Relaxed point defects in AgTh2V3O12 (I41/amd)

Each is one defect in a periodic cell, named by the atoms that it adds and removes. Nearby atoms may have rearranged, and its site needn't be the most stable one. Unless it was free, the lattice is the bulk crystal's, which may come from another functional.

V in place of one O atom (Ag4O47Th8V13, charge +6, atomic moments summing to 0.9 μB), loosely relaxed in r2SCAN:
72
Lattice="-7.3299 -7.3299 0 7.3299 -7.3299 0 3.665 -3.665 9.6824" pbc="T T T"
O -1.717 -8.648 0.15
V 0.015 -12.296 0.308
O 5.56 -8.823 0.329
O 1.018 -9.125 0.47
O 6.123 -6.252 0.481
O 1.183 -1.516 0.507
V 0.09 -5.421 0.68
Th 3.207 -9.332 0.783
Th -3.806 -9.209 0.953
O 3.644 -11.549 1.227
O 3.661 -6.968 1.273
O -3.754 -6.862 1.256
O 3.765 -4.286 1.264
V 5.545 -7.512 1.698
O 0.112 -4.127 1.784
O 0.25 -11.695 1.856
O 0.14 -6.655 1.86
V -3.689 -5.546 2.331
V 3.693 -5.57 2.378
Ag 7.886 -8.437 2.482
Ag -0.022 -8.959 2.621
O -2.325 -9.173 2.861
O 4.991 -8.746 2.871
O 2.453 -9.25 3.029
O -4.826 -9.378 3.078
O 5.233 -5.925 3.105
O -2.354 -5.566 3.405
O 2.354 -12.888 3.498
O 2.508 -5.489 3.591
Th 0.041 -5.371 3.824
Th 0.049 -12.59 4.052
V -3.459 -9.307 4.127
V 3.727 -9.144 4.152
O 7.461 -7.62 4.361
O 0.053 -10.479 4.591
O 7.371 -10.5 4.604
O 0.184 -7.532 4.675
O -3.281 -10.848 4.928
O 3.892 -10.631 4.962
O -3.538 -7.859 5.124
O 3.608 -7.766 5.143
Th 3.681 -12.927 5.546
V 7.43 -9.052 5.472
V 0.126 -9.009 5.561
Th 3.607 -5.55 5.923
O 5.99 -12.837 5.999
O -1.338 -12.907 6.102
O 1.281 -12.807 6.186
O 1.291 -5.366 6.226
O 6.121 -8.996 6.578
O 1.399 -9.137 6.705
O 8.647 -9.119 6.7
O -1.146 -9.025 6.694
Ag -3.538 -9.32 7.054
V 7.214 -12.824 7.196
V -0.065 -12.859 7.279
Ag 3.739 -9.224 7.265
O 3.663 -12.159 7.687
O 3.561 -4.162 7.884
O 3.56 -6.67 8.1
O -0.237 -11.538 8.328
O 7.02 -11.547 8.335
O -0.179 -6.806 8.346
O -0.079 -14.14 8.442
Th 7.266 -9.186 8.604
Th 0.157 -9.216 8.696
O 3.051 -14.722 8.847
V 3.32 -12.959 9.133
V 3.474 -5.33 9.111
O 5.195 -9.162 9.339
O 5.118 -16.541 9.397
O 2.272 -9.155 9.478

V in place of one Ag atom (Ag3O48Th8V13, charge +4), loosely relaxed in r2SCAN:
72
Lattice="-7.3299 -7.3299 0 7.3299 -7.3299 0 3.665 -3.665 9.6824" pbc="T T T"
O -1.68 -1.816 0.115
O 1.208 -1.775 0.405
O 0.984 -9.095 0.637
V -0.011 -12.323 0.748
V -0.002 -5.832 0.715
Th -3.889 -9.172 0.808
Th 3.52 -9.161 0.88
O 3.625 -11.511 1.328
O -3.767 -6.81 1.263
O 3.613 -6.818 1.281
O 3.55 -4.184 1.292
O 0.024 -13.672 1.782
O 0.054 -4.57 1.85
O 0.004 -7.215 1.937
O 0.049 -11.017 2.005
V -3.695 -5.521 2.41
V 3.621 -5.499 2.399
V 0.207 -9.028 2.467
Ag 0.178 -1.766 2.492
O 4.633 -9.14 2.924
O -4.296 -9.155 3.042
O -1.533 -9.181 2.954
O 1.996 -9.205 2.953
O -2.349 -5.54 3.475
O 4.968 -5.489 3.456
O 2.365 -12.876 3.583
O 2.351 -5.496 3.58
Th -0.012 -12.87 3.929
Th 0.001 -5.555 3.946
V -2.995 -9.17 4.135
V 3.439 -9.166 4.126
O 0.248 -7.974 4.317
O 7.438 -7.791 4.489
O 7.413 -10.696 4.598
O 0.231 -10.701 4.761
O 3.565 -10.602 5.024
O 3.54 -7.745 5.048
O -3.18 -10.583 5.051
O -3.177 -7.762 5.065
V 7.418 -9.211 5.522
V 0.188 -9.221 5.608
Th 3.641 -12.853 5.758
Th 3.64 -5.473 5.775
O -1.342 -12.912 6.055
O 6 -12.888 6.089
O 1.287 -12.928 6.202
O 1.271 -5.592 6.182
O 6.129 -9.161 6.639
O -1.152 -9.129 6.648
O 8.656 -9.202 6.714
O 1.384 -9.111 6.815
V -0.086 -12.853 7.229
Ag 3.696 -16.478 7.322
V 7.26 -12.848 7.259
Ag 3.767 -9.102 7.278
O 3.614 -14.073 7.819
O 3.644 -11.543 7.787
O 3.635 -6.713 7.829
O 3.566 -4.188 7.804
O -0.235 -11.516 8.305
O -0.234 -14.148 8.356
O 7.161 -11.528 8.357
O -0.184 -6.796 8.404
Th 7.346 -9.159 8.72
Th -0.037 -9.163 8.768
V 3.462 -12.788 8.926
V 3.508 -5.447 8.969
O 5.052 -16.094 9.435
O 5.054 -9.407 9.415
O 2.187 -16.068 9.548
O 1.927 -12.757 9.649
O 2.193 -9.402 9.554

V in place of one Ag atom (Ag3O48Th8V13, charge +3, atomic moments summing to 0.9 μB), loosely relaxed in r2SCAN:
72
Lattice="-7.3299 -7.3299 0 7.3299 -7.3299 0 3.665 -3.665 9.6824" pbc="T T T"
O -1.751 -9.158 0.016
O -1.711 -1.879 0.099
O 1.218 -1.847 0.286
V -0.002 -12.882 0.7
O 0.965 -9.07 0.732
V -0.005 -5.589 0.731
Th -3.924 -9.162 0.784
Th 3.449 -9.17 0.907
O 3.542 -11.525 1.323
O -3.665 -6.826 1.295
O 3.511 -6.821 1.327
O 3.636 -4.179 1.259
O 0.041 -11.609 1.841
O 0.027 -14.151 1.853
O 0.025 -4.304 1.851
O 0.045 -6.902 1.998
Ag 7.076 -9.182 2.351
V -3.678 -5.525 2.424
V 3.619 -5.477 2.396
V 0.198 -8.658 2.618
O 4.679 -9.192 2.907
O -4.25 -9.16 3.033
O -1.48 -9.117 2.976
O 2.078 -9.117 2.984
O 4.964 -5.529 3.448
O -2.329 -5.458 3.482
O 2.387 -12.937 3.595
O 2.356 -5.38 3.585
Th 0.006 -12.835 3.85
Th 0.002 -5.374 3.961
V 3.479 -9.169 4.123
V -2.971 -9.146 4.139
O 0.316 -7.787 4.395
O 7.45 -10.541 4.527
O 7.408 -7.675 4.608
O 0.266 -10.61 4.666
O -3.148 -10.565 5.044
O 3.56 -10.614 5.039
O 3.597 -7.728 5.021
O -3.173 -7.732 5.057
V 7.417 -9.118 5.544
V 0.238 -9.171 5.582
Th 3.637 -12.84 5.818
Th 3.648 -5.478 5.752
O -1.338 -12.831 6.034
O 5.994 -12.783 6.097
O 1.306 -12.865 6.194
O 1.257 -5.498 6.212
O -1.121 -9.097 6.588
O 6.119 -9.173 6.656
O 8.665 -9.128 6.723
O 1.413 -9.141 6.808
V -0.079 -12.831 7.202
Ag 3.776 -9.166 7.25
Ag 3.689 -16.481 7.294
V 7.24 -12.817 7.284
O 3.585 -6.758 7.767
O 3.541 -4.236 7.778
O 3.676 -14.105 7.892
O 3.637 -11.58 7.878
O -0.212 -14.137 8.314
O -0.192 -11.507 8.302
O 7.119 -11.523 8.405
O -0.253 -6.795 8.39
Th 7.348 -9.156 8.724
Th -0.04 -9.166 8.76
V 3.472 -5.508 8.925
V 3.475 -12.835 9.025
O 5.098 -16.574 9.384
O 5.046 -9.215 9.43
O 2.16 -16.561 9.515
O 2.19 -9.247 9.571

V in place of one Th atom (Ag4O48Th7V13, charge +1), loosely relaxed in r2SCAN:
72
Lattice="-7.3299 -7.3299 0 7.3299 -7.3299 0 3.665 -3.665 9.6824" pbc="T T T"
O -1.428 -9.179 0.242
O 1.462 -9.182 0.213
O -1.503 -1.814 0.238
O 1.397 -1.807 0.284
V 0.029 -5.492 0.722
V 0 -12.829 0.788
Th 3.639 -9.185 0.923
Th -3.666 -9.14 0.985
O 3.632 -11.512 1.25
O -3.69 -6.795 1.318
O 3.716 -6.805 1.285
O 3.733 -4.21 1.349
O 0.026 -6.731 1.932
O 0.022 -4.23 1.908
O -0.042 -14.055 2.021
O -0.043 -11.607 2.037
V 3.601 -12.799 2.422
Ag 0.004 -9.181 2.417
Ag 7.344 -9.114 2.427
V 3.783 -5.526 2.417
O -2.377 -9.19 2.996
O 2.391 -9.174 2.966
O -4.92 -9.148 3.019
O 4.929 -9.136 2.957
O 2.27 -12.806 3.47
O -2.366 -5.462 3.507
O 2.445 -5.506 3.487
O 5.217 -5.513 3.496
V -0.244 -12.824 3.588
Th -0.012 -5.455 3.873
V 3.667 -9.146 4.115
V -3.639 -9.172 4.156
O -0.046 -14.319 4.546
O -0.057 -11.356 4.559
O 7.327 -10.216 4.552
O -0.001 -8.132 4.572
O 3.67 -7.668 5.03
O -3.645 -10.653 5.067
O 3.684 -10.6 5.054
O -3.62 -7.707 5.077
V 7.326 -8.747 5.434
V -0.01 -9.581 5.463
Th 3.569 -12.821 5.747
Th 3.721 -5.501 5.837
O 6.028 -12.824 6.04
O 1.281 -5.485 6.029
O -1.421 -12.833 6.476
O 1.385 -12.847 6.463
O -1.251 -9.463 6.623
O 1.252 -9.484 6.6
O 6.077 -8.857 6.582
O 8.581 -8.846 6.581
Ag 3.665 -9.17 7.231
V -0.012 -5.495 7.183
Ag -3.64 -9.157 7.257
V -0.011 -12.835 7.397
O 3.703 -14.117 7.805
O 3.707 -11.56 7.805
O 3.596 -6.773 7.853
O 3.591 -4.209 7.852
O 7.314 -11.483 8.258
O -0.005 -6.839 8.25
O -0.022 -14.154 8.538
O -0.004 -11.507 8.523
Th 0.014 -9.199 8.736
Th 7.342 -9.124 8.693
V 3.672 -12.84 8.944
V 3.625 -5.489 8.994
O 2.234 -16.49 9.517
O 5.102 -16.495 9.532
O 2.239 -9.171 9.471
O 5.157 -9.165 9.473
